Relaxed crystal structures

VSe2 (P-3m1), relaxed in r2SCAN+D4:
{"group": "P-3m1", "cell": {"a": 3.409, "c": 6.182}, "sites": [["V", "1a", 0, 0, 0], ["Se", "2d", "1/3", "2/3", 0.2474]]}

VSe2 (P-3m1), relaxed in LDA:
{"group": "P-3m1", "cell": {"a": 3.253, "c": 5.937}, "sites": [["V", "1a", 0, 0, 0], ["Se", "2d", "1/3", "2/3", 0.2619]]}

VTe2 (P-3m1), relaxed in r2SCAN+D4:
{"group": "P-3m1", "cell": {"a": 3.722, "c": 6.543}, "sites": [["V", "1a", 0, 0, 0], ["Te", "2d", "1/3", "2/3", 0.2538]]}

TiAg2 (P-3m1), relaxed in r2SCAN+D4:
{"group": "P-3m1", "cell": {"a": 2.874, "c": 7.142}, "sites": [["Ti", "1a", 0, 0, 0], ["Ag", "2d", "1/3", "2/3", 0.3307]]}

VZn2 (P6/mmm), relaxed in r2SCAN+D4:
{"group": "P6/mmm", "cell": {"a": 4.228, "c": 2.741}, "sites": [["V", "1a", 0, 0, 0], ["Zn", "2d", "1/3", "2/3", 0.5]]}

TiHg2 (P6/mmm), relaxed in r2SCAN+D4:
{"group": "P6/mmm", "cell": {"a": 4.747, "c": 3.059}, "sites": [["Ti", "1a", 0, 0, 0], ["Hg", "2d", "1/3", "2/3", 0.5]]}

TiAg2 (P6/mmm), relaxed in r2SCAN+D4:
{"group": "P6/mmm", "cell": {"a": 4.643, "c": 2.694}, "sites": [["Ti", "1a", 0, 0, 0], ["Ag", "2d", "1/3", "2/3", 0.5]]}

Hf2V (P-3m1), relaxed in r2SCAN+D4:
{"group": "P-3m1", "cell": {"a": 4.701, "c": 3.116}, "sites": [["V", "1a", 0, 0, 0], ["Hf", "2d", "1/3", "2/3", 0.2779]]}

Ti2V (P-3m1), relaxed in r2SCAN+D4:
{"group": "P-3m1", "cell": {"a": 4.481, "c": 2.841}, "sites": [["V", "1a", 0, 0, 0], ["Ti", "2d", "1/3", "2/3", 0.3055]]}
